Relaxed structures from a DFT study of Ruddlesden-Popper Sr2TiO4; (001) film at +0.5% biaxial strain

They can include metastable forms, forms that only their symmetry keeps from distorting, and reference structures, such as a clean host or a free molecule. Many lattices were held, and may come from another functional. Learned potentials proposed many of the starting structures, and made any amorphous part.

A crystal, started in the Ruddlesden–Popper n = 1 structure (Sr2TiO4), relaxed in PBEsol while clamped as a (001) film:
{"group": "I4/mmm", "cell": {"a": 3.891, "c": 12.457}, "sites": [["O", "4c", 0, 0.5, 0], ["O", "4e", 0, 0, 0.3414], ["Sr", "4e", 0, 0, 0.1448], ["Ti", "2b", 0, 0, 0.5]]}

A crystal, started in the Ruddlesden–Popper n = 1 structure (Sr2TiO4), relaxed in r2SCAN+rVV10 while clamped as a (001) film:
{"group": "I4/mmm", "cell": {"a": 3.895, "c": 12.515}, "sites": [["O", "4c", 0, 0.5, 0], ["O", "4e", 0, 0, 0.3418], ["Sr", "4e", 0, 0, 0.1451], ["Ti", "2b", 0, 0, 0.5]]}

A crystal, started in the Ruddlesden–Popper n = 1 structure (Sr2TiO4), relaxed in LDA while clamped as a (001) film:
{"group": "I4/mmm", "cell": {"a": 3.854, "c": 12.338}, "sites": [["O", "4c", 0, 0.5, 0], ["O", "4e", 0, 0, 0.3411], ["Sr", "4e", 0, 0, 0.1448], ["Ti", "2b", 0, 0, 0.5]]}
